Relaxed structures: amorphous SiO2/HfO2 with an oxide layer of 50% Ti and 50% Y

Each slab has the added oxide between SiO2 below and HfO2 above. Learned potentials melted, quenched and relaxed it. DFT then relaxed only its middle, for up to 12 steps.

A slab (Hf24O110Si24Ti4Y4), relaxed in r2SCAN:
166
Lattice="10.5 0 0 0 10.5 0 0 0 29" pbc="T T F"
O 3.967 4.629 5.115
O 3.258 1.998 5.35
O 1.226 3.705 5.406
O 4.621 7.228 5.448
Si 2.859 3.557 5.71
O 6.643 5.344 5.778
Si 5.016 5.669 5.862
O 6.356 9.007 6.112
O 9.648 1.973 6.178
O 9.304 4.615 6.158
O 8.404 7.239 6.216
O 3.869 9.921 6.167
O 8.76 9.915 6.339
Si 10.417 3.417 6.389
Si 4.815 8.59 6.382
Si 8.084 5.656 6.543
Si 3.644 0.997 6.597
Si 7.81 8.662 6.744
Si 8.967 0.831 7.127
O 5.014 1.647 7.185
O 2.965 3.715 7.321
O 4.716 5.544 7.44
O 2.458 1.23 7.739
O 7.546 1.38 7.685
O 0.539 3.223 7.907
O 4.599 8.04 7.911
O 2.336 6.853 8.095
O 8.011 5.58 8.171
Si 6.07 1.26 8.332
Si 2.073 2.758 8.273
Si 3.93 6.607 8.337
O 9.85 0.458 8.421
O 7.625 8.585 8.377
O 5.637 10.237 8.701
O 10.43 6.488 8.895
O 0.984 8.976 8.987
Si 1.232 7.391 9.156
Si 9.027 5.819 9.424
O 5.969 2.276 9.543
Si 6.665 9.282 9.478
Si 0.222 10.248 9.584
O 2.524 3.103 9.754
O 4.068 6.193 9.899
O 1.308 0.727 10.326
O 9.325 4.465 10.251
O 7.506 10.319 10.411
O 8.238 6.714 10.518
O 6.098 8.168 10.511
O 1.766 7.172 10.672
O 9.898 9.71 10.876
Si 5.946 2.558 11.134
Si 3.11 3.442 11.214
Si 3.046 6.322 11.17
O 4.702 3.599 11.323
O 7.303 3.313 11.546
Si 7.189 7.424 11.482
Si 8.493 9.937 11.63
Si 8.789 3.941 11.702
O 2.518 4.87 11.675
Si 1.843 0.794 11.851
O 5.68 1.257 11.997
O 2.644 2.171 12.121
O 9.821 2.718 12.05
O 8.016 8.553 12.312
O 3.768 7.082 12.377
O 2.686 10.057 12.462
O 6.394 6.562 12.61
O 8.558 0.535 12.808
O 8.749 4.977 12.907
O 0.636 0.727 12.987
Si 9.739 1.591 13.186
Si 5.028 7.19 13.369
Y 4.729 0.153 13.491
O 5.353 8.675 13.797
Ti 1.664 9.763 14.277
O 4.873 6.207 14.633
O 9.561 2.135 14.677
Y 7.921 5.723 14.674
O 1.662 8.09 14.875
O 3.015 0.207 15.007
O 3.233 3.546 14.982
O 5.332 1.39 15.246
O 9.558 6.892 15.276
O 0.426 10.341 15.44
Ti 3.846 5.072 15.687
Y 7.178 2.253 15.992
O 1.846 5.587 15.965
Ti 0.643 6.972 16.035
Hf 3.536 1.906 16.096
O 8.255 4.191 16.082
O 5.362 4.139 16.233
Ti 10.365 1.351 16.273
O 8.579 0.633 16.493
O 1.534 2.11 16.503
O 0.477 8.093 17.63
O 3.702 5.565 17.667
O 10.283 5.62 17.735
O 3.456 0.388 17.804
O 10.064 2.842 17.836
Y 1.569 4.255 17.814
O 6.615 0.471 17.937
O 3.666 2.966 17.903
O 10.478 0.192 18.035
O 6.957 5.665 17.959
O 3.467 8.368 18.028
O 6.852 8.478 17.957
O 6.95 3.05 18.05
Hf 8.415 9.896 18.098
Hf 8.644 4.434 18.16
Hf 5.306 4.437 18.287
Hf 1.766 9.61 18.329
Hf 5.117 9.639 18.416
Hf 3.444 6.901 19.443
Hf 10.47 6.954 19.393
Hf 10.398 1.736 19.526
Hf 3.373 1.763 19.531
O 1.723 5.864 19.48
Hf 7.01 7.044 19.456
O 8.556 0.637 19.648
Hf 6.821 1.759 19.576
O 1.724 0.561 19.75
O 5.197 5.907 19.744
O 8.73 5.885 19.719
O 8.816 8.426 19.704
O 1.623 3.067 19.833
O 5.059 0.58 19.86
O 1.649 8.402 19.937
O 5.176 3.151 19.963
O 8.689 3.163 19.959
O 5.212 8.401 19.976
O 3.434 2.009 21.605
O 6.931 2.011 21.603
O 10.43 2.008 21.6
O 3.434 7.259 21.604
O 6.927 7.259 21.605
O 10.432 7.258 21.601
O 3.435 4.536 21.796
O 6.928 4.537 21.798
O 10.434 4.534 21.796
O 3.434 9.785 21.797
O 6.93 9.787 21.795
O 10.432 9.786 21.796
Hf 1.684 3.42 22.084
Hf 5.181 3.418 22.088
Hf 8.681 3.42 22.085
Hf 1.682 8.671 22.082
Hf 5.182 8.669 22.086
Hf 8.681 8.671 22.085
Hf 3.434 0.755 23.188
Hf 6.933 0.756 23.187
Hf 10.433 0.758 23.185
Hf 3.434 6.005 23.187
Hf 6.931 6.005 23.189
Hf 10.433 6.005 23.184
O 5.186 2.049 23.563
O 8.684 2.05 23.56
O 1.678 2.051 23.558
O 1.685 4.857 23.611
O 5.18 4.855 23.619
O 8.681 4.856 23.611
O 1.679 7.299 23.554
O 5.182 7.298 23.561
O 8.684 7.297 23.555
O 1.685 10.11 23.609
O 5.183 10.107 23.614
O 8.681 10.108 23.611

A slab (Hf24O110Si24Ti4Y4), relaxed in r2SCAN:
166
Lattice="10.5 0 0 0 10.5 0 0 0 29" pbc="T T F"
O 2.502 4.258 5.034
O 5.231 5.897 5.256
O 10.445 3.09 5.452
Si 3.899 4.96 5.683
O 7.493 2.953 5.878
O 7.966 6.501 5.913
Si 1.437 3.488 6.047
O 4.702 3.563 6.011
Si 9.06 3.06 6.393
Si 6.396 6.218 6.4
O 0.376 6.528 6.426
O 2.119 2.193 6.711
O 3.147 6.063 6.656
Si 6.14 3.351 6.76
Si 9.309 6.097 6.796
O 9.16 4.525 7.037
O 6.425 4.864 7.337
Si 1.668 5.991 7.346
O 5.918 7.503 7.256
O 9.197 1.808 7.426
O 1.319 4.409 7.407
O 5.834 2.175 7.83
O 5.696 10.062 7.994
O 3.481 0.656 8.076
O 9.209 6.753 8.244
Si 2.323 1.757 8.264
Si 6.169 8.598 8.415
Si 5.029 0.92 8.494
O 7.749 8.847 8.607
O 0.892 1.212 8.785
O 1.892 6.64 8.826
Si 9.854 1.72 8.909
O 10.321 9.194 8.925
Si 9.113 8.143 9.04
O 3.008 2.865 9.26
O 9.705 3.129 9.66
O 5.559 8.082 9.825
O 9.088 0.653 9.902
O 5.407 0.977 10.057
Si 1.549 6.007 10.278
O 5.189 4.13 10.382
O 0.034 5.456 10.385
Si 3.633 3.624 10.56
O 7.862 4.76 10.631
Si 9.914 9.78 10.553
Si 9.425 4.311 10.714
O 2.675 4.954 10.702
O 9.065 8.322 10.694
O 3.451 9.159 10.924
O 0.97 9.915 11.017
Si 4.887 8.482 11.221
Y 7.07 0.714 11.317
Si 6.515 4.128 11.356
O 1.633 7.227 11.376
Si 2.003 8.835 11.532
O 6.894 2.683 11.918
O 3.538 2.804 11.939
O 4.549 7.153 12.106
O 9.279 10.388 12.132
O 9.733 3.804 12.232
O 5.829 9.401 12.177
O 6.16 5.087 12.65
O 1.976 8.867 13.143
Si 5.241 6.247 13.273
O 1.57 4.467 13.423
Si 10.458 4.34 13.564
O 9.052 8.227 13.576
Si 9.041 9.858 13.638
O 10.181 5.958 13.761
Y 3.304 3.333 13.899
Y 1.896 6.711 13.866
O 7.554 10.454 13.981
O 3.968 5.576 14.057
O 6.103 7.28 14.211
O 4.37 0.171 14.323
Hf 5.863 9.484 14.292
O 10.11 3.377 14.807
Si 9.401 7.108 14.755
Y 2.395 10.162 14.776
O 10.08 10.439 14.841
O 1.983 1.891 14.94
O 0.339 7.696 15.408
O 3.056 7.965 15.354
O 8.426 5.992 15.499
Hf 0.303 1.978 16
O 8.56 8.33 15.96
O 5.578 8.674 16.165
Hf 6.884 6.996 16.316
O 2.242 5.464 16.354
O 5.249 5.772 16.467
Ti 3.613 6.682 16.482
Ti 10.106 9.144 16.497
O 6.237 0.628 16.608
O 1.236 10.497 16.772
O 9.018 2.52 17.127
Ti 7.415 1.536 17.531
O 8.983 10.292 17.582
O 0.923 2.942 17.719
O 6.715 3.135 17.901
O 3.593 3.391 17.972
O 7.237 5.63 18.026
O 3.63 8.353 17.96
Hf 5.527 9.634 17.974
O 0.129 5.444 18.06
O 6.985 8.152 18.063
O 0.432 8.451 18.092
Hf 8.873 4.43 18.154
Ti 1.956 4.738 18.155
O 3.619 5.811 18.282
Hf 5.326 4.554 18.418
O 3.991 0.413 18.535
Hf 2.151 9.814 18.485
O 7.04 0.28 19.026
Si 8.578 10.169 19.166
O 1.794 0.888 19.632
Hf 0.251 2.235 19.646
Hf 3.553 2.178 19.577
Hf 0.195 7.084 19.592
O 1.865 6.046 19.737
Hf 7.167 7.096 19.718
Hf 3.718 7.237 19.741
O 8.937 6.161 19.789
O 9.483 0.76 19.861
O 9.178 3.542 19.86
O 5.451 6.03 19.884
O 5.344 8.642 20.018
O 8.752 8.77 19.991
O 5.141 3.368 20.058
O 1.941 3.462 20.055
O 2.01 8.603 20.114
O 0.166 2.265 21.747
O 3.663 2.265 21.747
O 7.165 2.268 21.746
O 0.167 7.516 21.749
O 3.664 7.516 21.75
O 7.168 7.517 21.749
O 0.171 4.793 21.944
O 3.67 4.792 21.943
O 7.17 4.794 21.941
O 0.169 10.041 21.943
O 3.669 10.041 21.943
O 7.169 10.043 21.94
Hf 1.919 3.677 22.233
Hf 5.42 3.679 22.231
Hf 8.92 3.679 22.231
Hf 1.919 8.928 22.235
Hf 5.419 8.929 22.232
Hf 8.919 8.929 22.233
Hf 0.17 1.014 23.331
Hf 3.67 1.014 23.331
Hf 7.17 1.015 23.329
Hf 0.171 6.264 23.333
Hf 3.671 6.262 23.333
Hf 7.171 6.263 23.332
O 1.916 2.307 23.706
O 5.417 2.308 23.702
O 8.917 2.308 23.702
O 1.916 7.557 23.708
O 5.417 7.558 23.705
O 8.919 7.558 23.706
O 1.922 5.115 23.758
O 5.422 5.117 23.757
O 8.921 5.117 23.757
O 1.92 10.366 23.757
O 5.421 10.367 23.756
O 8.919 10.367 23.757

A slab (Hf24O110Si24Ti4Y4), relaxed in r2SCAN:
166
Lattice="10.5 0 0 0 10.5 0 0 0 29" pbc="T T F"
O 4.016 4.548 5.259
O 9.2 5.596 5.331
O 5.059 8.904 5.34
O 1.372 5.433 5.378
O 3.246 7.139 5.439
O 6.581 5.103 5.465
O 7.426 7.683 5.505
O 5.934 2.507 5.623
O 7.062 10.428 5.577
O 8.515 2.015 5.726
O 2.529 9.743 5.717
Si 2.9 5.617 5.846
O 0.161 3.307 5.899
Si 5.436 4.038 5.931
Si 7.759 6.128 5.913
O 0.315 0.647 6.029
Si 3.629 8.592 6.011
Si 6.535 8.962 6.006
Si 0.003 4.905 6.052
Si 7.073 1.446 6.157
Si 9.963 1.967 6.429
Si 1.467 10.311 6.802
O 5.168 4.098 7.546
O 2.956 5.472 7.472
O 7.894 6.068 7.524
O 0.84 8.974 7.521
O 3.792 8.636 7.646
O 6.391 8.9 7.645
O 10.377 5.223 7.651
O 7.075 1.338 7.775
O 2.117 0.875 7.876
O 9.82 1.981 8.049
O 5.305 6.587 8.005
Si 4.356 5.309 8.27
O 4.625 1.343 8.355
Si 5.158 8.145 8.388
Si 9.157 5.873 8.504
Si 0.163 8.635 8.945
Si 6.078 1.73 9.011
O 9.613 7.389 8.965
Si 3.179 1.105 9.062
O 10.045 10.099 9.347
Si 9.908 1.215 9.484
O 6.614 3.195 9.489
O 8.856 4.79 9.658
O 2.959 2.489 9.865
O 4.205 5.246 9.915
O 1.401 8.231 9.902
O 5.106 8.451 9.937
O 2.941 10.381 10.116
O 0.517 2.019 10.331
O 8.606 1.376 10.449
Si 7.553 4.171 10.376
O 5.886 0.974 10.458
O 6.685 5.493 10.684
Si 2.031 9.288 10.956
Si 1.842 2.587 11.062
Si 5.171 5.545 11.189
Si 4.731 8.44 11.494
O 7.936 3.455 11.777
O 2.003 3.965 11.856
O 3.164 8.521 11.862
O 0.852 9.685 11.927
Si 5.792 0.696 12.036
Si 8.49 1.932 11.986
O 5.09 6.952 12.013
O 5.562 9.599 12.211
O 2.235 1.554 12.275
O 5.032 4.556 12.498
O 7.278 1.032 12.707
O 9.688 1.835 12.993
O 4.89 1.537 13.08
Y 0.741 0.49 13.533
Y 3.172 3.106 13.465
Si 4.997 5.258 14.024
O 3.444 5.605 14.195
O 6.139 6.138 14.778
O 2.562 9.74 14.783
Y 6.328 1.317 14.94
O 5.209 3.822 14.884
Y 2.555 7.522 14.874
O 1.942 1.893 15.037
O 5.969 9.551 14.954
O 10.196 9.719 15.051
Ti 6.135 8.065 15.756
Ti 2.852 0.611 15.851
O 4.486 1.382 16.137
O 1.002 7.103 16.115
O 7.944 0.538 16.239
O 4.376 7.565 16.188
O 7.969 8.041 16.24
O 7.445 3.141 16.313
Ti 6.279 4.473 16.31
Ti 9.137 9.622 16.354
O 6.435 5.946 17.58
O 2.497 0.644 17.732
O 9.926 0.579 17.745
O 5.356 3.724 17.702
Hf 8.159 1.796 17.919
O 2.743 5.958 17.929
O 9.582 6.001 17.944
O 6.09 8.578 17.924
O 9.729 8.557 17.944
O 9.785 3.144 17.973
O 2.575 3.16 18.036
Hf 0.946 7.072 18.043
O 2.628 8.478 18.013
O 6.194 1.147 18.176
Hf 4.326 1.947 18.213
Hf 4.295 7.278 18.23
Hf 8.002 7.221 18.253
Hf 0.923 1.984 18.379
Hf 9.61 4.591 19.434
O 8.067 0.433 19.523
Hf 2.703 4.614 19.453
Hf 6.154 4.59 19.485
Hf 2.621 9.777 19.512
Hf 9.775 9.823 19.538
Hf 6.183 9.967 19.451
O 4.308 0.449 19.603
O 0.909 5.625 19.601
O 7.792 3.185 19.666
O 7.838 5.746 19.74
O 4.524 5.769 19.652
O 0.955 0.517 19.8
O 4.438 3.176 19.944
O 0.894 8.424 19.929
O 4.393 8.476 19.931
O 7.923 8.46 19.898
O 0.881 3.176 19.981
O 2.651 4.331 21.581
O 6.153 4.333 21.58
O 9.652 4.331 21.579
O 2.65 9.584 21.592
O 6.153 9.582 21.59
O 9.65 9.583 21.595
O 2.652 1.803 21.779
O 6.149 1.804 21.78
O 9.65 1.804 21.781
O 2.651 7.057 21.785
O 6.15 7.056 21.784
O 9.651 7.056 21.785
Hf 0.901 2.918 22.062
Hf 4.4 2.917 22.064
Hf 7.899 2.918 22.062
Hf 0.901 8.171 22.077
Hf 4.402 8.169 22.075
Hf 7.901 8.17 22.076
Hf 2.651 0.334 23.174
Hf 6.15 0.332 23.174
Hf 9.649 0.336 23.176
Hf 2.65 5.579 23.167
Hf 6.15 5.579 23.167
Hf 9.65 5.578 23.167
O 0.9 4.283 23.537
O 4.402 4.283 23.537
O 7.903 4.284 23.537
O 4.405 9.535 23.549
O 0.901 1.479 23.591
O 4.399 1.477 23.595
O 7.898 1.479 23.593
O 0.901 6.723 23.596
O 4.399 6.723 23.597
O 7.898 6.724 23.595
O 0.902 9.537 23.552
O 7.899 9.537 23.551

A slab (Hf24O110Si24Ti4Y4), relaxed in r2SCAN:
166
Lattice="10.5 0 0 0 10.5 0 0 0 29" pbc="T T F"
O 6.726 3.791 5.119
O 4.233 2.712 5.188
O 1.91 1.123 5.578
O 9.252 4.657 5.615
Si 5.255 3.833 5.804
O 4.84 5.424 5.782
O 0.233 6.815 5.932
O 0.331 9.541 5.954
Si 3.357 1.663 6.105
Si 7.985 3.82 6.146
O 4.16 0.255 6.332
O 8.543 8.26 6.407
O 8.288 2.269 6.465
Si 10.364 5.351 6.57
Si 10.164 8.204 6.567
Si 1.011 0.326 6.679
O 1.026 4.237 6.713
O 6.202 9.382 6.806
O 4.175 7.852 6.938
Si 4.406 6.244 7.148
Si 4.647 9.438 7.186
O 10.489 1.35 7.385
O 2.946 2.609 7.386
O 5.408 3.419 7.4
O 7.623 4.59 7.537
O 3.037 5.492 7.539
Si 7.622 9.087 7.46
Si 8.918 1.454 7.703
Si 2.288 4.052 7.714
O 8.337 10.475 7.797
O 1.908 10.267 7.904
O 9.9 5.67 8.102
O 10.433 8.205 8.181
Si 6.268 4.406 8.39
O 5.475 5.844 8.357
O 4.267 9.809 8.727
O 7.386 8.302 8.845
O 8.599 2.178 9.101
Si 10.288 6.881 9.108
O 1.972 4.019 9.323
Si 2.77 10.158 9.258
O 6.618 3.862 9.848
O 1.164 6.484 9.864
O 2.675 1.062 10.063
O 9.174 7.091 10.233
Si 8.237 8.425 10.245
Si 7.715 2.752 10.317
O 2.264 8.982 10.296
O 9.08 9.77 10.379
Si 1.799 5.139 10.485
O 6.842 1.622 11.056
O 3.199 5.581 11.2
O 8.839 3.417 11.268
O 0.547 1.925 11.528
Si 2.18 1.455 11.557
O 0.792 4.532 11.613
O 7.346 8.294 11.581
O 4.965 7.51 11.941
Si 1.873 8.934 11.875
Si 10.274 3.346 12.003
Y 9.799 0.032 12.197
O 2.027 0.002 12.322
O 3.059 2.514 12.304
O 5.602 10.159 12.316
Si 3.749 6.559 12.372
O 0.375 8.604 12.415
Si 6.486 1.027 12.543
Si 6.063 8.591 12.485
O 2.571 7.684 12.694
O 7.935 0.637 13.177
O 5.889 2.146 13.536
O 9.917 3.252 13.564
O 4.046 5.656 13.697
O 10.178 6.271 13.771
O 6.388 8.316 14.037
Y 4.057 3.117 14.086
Ti 0.739 7.584 14.172
O 10.282 0.465 14.301
O 1.8 9.225 14.836
Y 8.669 1.824 14.939
O 1.865 3.169 14.964
Y 0.252 4.688 15.06
O 1.878 6.331 15.127
Ti 3.616 6.093 15.601
O 10.159 8.186 15.624
Ti 0.496 9.979 15.666
Ti 6.242 8.699 15.819
O 3.529 1.465 15.889
O 5.68 10.429 15.886
O 4.235 4.424 16.001
O 4.674 7.531 16.115
Si 2.105 2.186 16.213
O 9.213 3.73 16.286
O 8.839 0.425 16.518
O 1.025 1.078 16.629
O 7.709 7.99 16.593
Hf 4.404 0.407 17.413
O 2.302 3.125 17.545
O 0.257 5.891 17.61
Hf 9.464 7.73 17.583
O 3.008 6.049 17.664
O 3.181 9.283 17.782
O 0.419 9.361 17.785
O 5.146 2.356 17.96
O 5.691 9.234 17.968
Hf 4.099 4.211 18.118
O 5.477 5.802 18.065
Hf 9.487 4.321 18.189
Hf 9.6 0.492 18.285
Hf 4.347 7.623 18.276
O 10.247 2.433 18.481
O 8.448 6.212 18.583
O 8.659 9.08 18.895
O 2.778 0.868 19.064
O 7.758 3.844 19.092
O 7.856 0.923 19.226
Hf 1.563 2.439 19.432
Hf 1.565 6.01 19.356
Hf 1.786 9.432 19.351
Hf 6.458 2.332 19.501
Hf 6.796 5.702 19.498
Hf 6.867 9.54 19.533
O 2.775 4.225 19.649
O 2.93 7.64 19.714
O 0.379 7.634 19.828
O 0.24 4.396 19.903
O 5.828 7.619 19.909
O 0.43 0.518 19.973
O 5.471 0.558 19.962
O 5.418 4.114 19.964
O 1.49 2.398 21.589
O 6.74 2.401 21.589
O 1.488 5.889 21.591
O 6.739 5.891 21.591
O 1.486 9.39 21.587
O 6.736 9.394 21.585
O 4.213 2.391 21.789
O 9.461 2.393 21.783
O 4.21 5.889 21.79
O 9.46 5.892 21.787
O 4.208 9.387 21.783
O 9.459 9.393 21.777
Hf 0.074 0.642 22.069
Hf 5.322 0.639 22.071
Hf 0.077 4.142 22.073
Hf 5.327 4.141 22.077
Hf 0.073 7.641 22.07
Hf 5.322 7.639 22.073
Hf 2.738 2.389 23.176
Hf 7.988 2.391 23.173
Hf 2.736 5.886 23.178
Hf 7.988 5.891 23.176
Hf 2.735 9.385 23.174
Hf 7.987 9.391 23.169
O 1.44 0.643 23.543
O 6.691 0.645 23.542
O 1.439 7.638 23.546
O 6.692 7.646 23.544
O 3.88 0.633 23.596
O 9.132 0.639 23.594
O 1.443 4.141 23.551
O 3.886 4.137 23.603
O 6.694 4.144 23.552
O 9.136 4.14 23.596
O 3.881 7.639 23.601
O 9.132 7.645 23.595

A slab (Hf24O110Si24Ti4Y4), relaxed in r2SCAN:
166
Lattice="10.5 0 0 0 10.5 0 0 0 30" pbc="T T F"
O 2.177 1.953 5.451
O 4.917 3.121 5.713
O 10.025 1.533 5.869
O 7.594 2.522 5.965
O 1.139 9.95 5.971
O 7.888 10.375 6.098
Si 1.027 1.058 6.229
Si 3.613 2.255 6.223
O 4.228 0.771 6.397
Si 8.544 1.323 6.513
Si 6.32 3.353 6.55
O 7.317 7.693 6.495
O 6.665 4.953 6.557
O 0.892 7.412 6.709
O 9.104 5.886 6.83
O 3.289 8.769 6.848
Si 1.653 8.799 7.018
O 0.946 4.78 7.051
Si 7.544 6.204 7.137
Si 7.343 9.203 7.098
Si 0.102 6.146 7.359
Si 4.272 9.977 7.367
O 3.107 3.1 7.524
O 5.803 9.532 7.489
O 1.308 1.248 7.834
O 6.145 2.661 8.028
Si 2.081 4.221 8.059
O 8.712 1.345 8.158
O 3.034 5.487 8.414
O 8.376 9.32 8.378
O 1.35 9.315 8.559
O 7.179 6.339 8.716
O 3.615 0.023 8.752
Si 2.012 0.276 8.946
O 10.498 6.438 8.939
Si 8.544 0.18 9.282
O 1.375 3.637 9.344
O 5.321 4.612 9.36
Si 5.508 3.035 9.477
Si 3.453 6.171 9.846
O 4.851 6.98 9.822
O 9.999 0.054 9.919
Si 6.132 5.94 9.874
O 4.191 2.262 9.984
O 2.216 7.155 10.149
Si 0.683 6.728 10.417
O 7.532 0.39 10.501
O 1.749 0.826 10.5
O 6.615 2.795 10.694
Si 0.807 3.74 10.812
O 10.174 2.6 10.876
Si 0.133 1.033 10.997
O 3.431 5.218 11.185
O 0.446 5.267 11.181
O 6.766 5.628 11.277
Si 6.812 1.396 11.543
O 0.314 7.827 11.564
Ti 3.754 1.529 11.69
O 5.375 0.704 11.831
O 1.957 3.186 11.852
O 9.973 0.609 12.369
Si 3.126 4.239 12.411
O 4.356 3.15 12.568
O 3.143 0.245 12.84
O 7.4 1.924 12.948
Y 6.596 4.202 12.88
Si 0.494 8.051 13.19
O 5.205 8.139 13.408
O 9.518 7.642 13.705
O 0.787 9.562 13.704
O 2.591 4.703 13.824
O 7.292 6.321 13.768
Si 10.368 0.401 13.929
O 5.013 5.513 13.897
Ti 4.138 9.584 13.909
O 1.592 7.193 14.026
Si 5.805 6.888 14.249
O 9.402 4.903 14.26
Si 8.8 6.374 14.392
O 0.44 1.761 14.493
O 5.344 0.002 14.88
O 5.847 3.306 14.917
Y 0.79 3.823 14.949
O 9.083 10.453 14.871
Y 7.032 1.363 15.158
Ti 4.214 4.216 15.246
O 3.378 8.806 15.379
O 2.837 2.947 15.489
O 6.028 7.263 15.826
O 8.618 6.998 15.891
Ti 2.027 7.318 15.856
O 3.56 5.968 16.08
O 0.677 8.512 16.341
O 0.869 5.813 16.42
Hf 9.308 9.054 16.411
Y 5.121 9.253 16.763
O 7.29 9.967 16.835
O 4.4 3.883 17.136
O 7.511 2.11 17.205
O 0.721 3.224 17.228
O 3.852 1.028 17.479
Hf 2.781 2.77 17.471
Hf 7.387 6.552 17.518
O 2.723 7.405 17.95
O 8.843 4.993 18.041
O 9.577 10.401 18.015
Hf 0.477 5.018 18.136
Hf 4.084 5.743 18.073
O 8.812 7.868 18.074
O 6.21 5.05 18.153
O 5.662 7.56 18.245
Hf 7.544 0.537 18.601
Hf 7.465 3.537 18.603
O 2.446 4.609 18.581
O 2.148 9.934 18.836
O 5.663 10.128 18.863
Hf 0.5 0.507 19.309
Hf 3.841 0.432 19.363
O 2.173 1.923 19.426
O 9.03 2.098 19.41
O 6.042 2.23 19.405
Hf 2.258 8.02 19.787
O 0.451 6.468 19.876
Hf 9.223 8.045 19.984
O 3.912 6.414 20.076
O 7.473 6.73 20.079
Hf 5.912 8.328 20.064
O 7.724 9.412 20.068
O 0.358 9.183 20.236
O 3.964 9.044 20.321
O 7.521 3.952 20.755
O 0.471 3.842 20.881
O 3.986 3.792 20.988
O 0.384 1.288 21.202
O 4.041 1.314 21.206
O 7.486 1.437 21.344
Hf 5.765 2.786 21.39
Hf 9.198 2.757 21.399
Hf 2.234 2.876 21.387
O 2.213 7.244 21.811
O 5.715 7.243 21.805
O 9.227 7.24 21.81
Hf 0.485 5.706 22.009
Hf 3.984 5.71 22.008
Hf 7.489 5.707 22.007
O 2.233 4.721 22.506
O 5.735 4.723 22.505
O 9.233 4.717 22.515
O 2.218 9.814 22.487
O 5.723 9.816 22.476
O 9.218 9.81 22.49
Hf 0.463 0.413 23.035
Hf 3.965 0.415 23.025
Hf 7.466 0.415 23.036
O 9.224 1.747 23.208
O 2.223 1.751 23.19
O 5.722 1.751 23.192
Hf 2.22 8.146 23.616
Hf 9.224 8.143 23.618
Hf 5.721 8.151 23.611
O 3.974 6.896 23.748
O 7.474 6.898 23.745
O 0.475 6.892 23.755
O 0.47 9.333 24.336
O 3.976 9.337 24.328
O 7.464 9.336 24.336
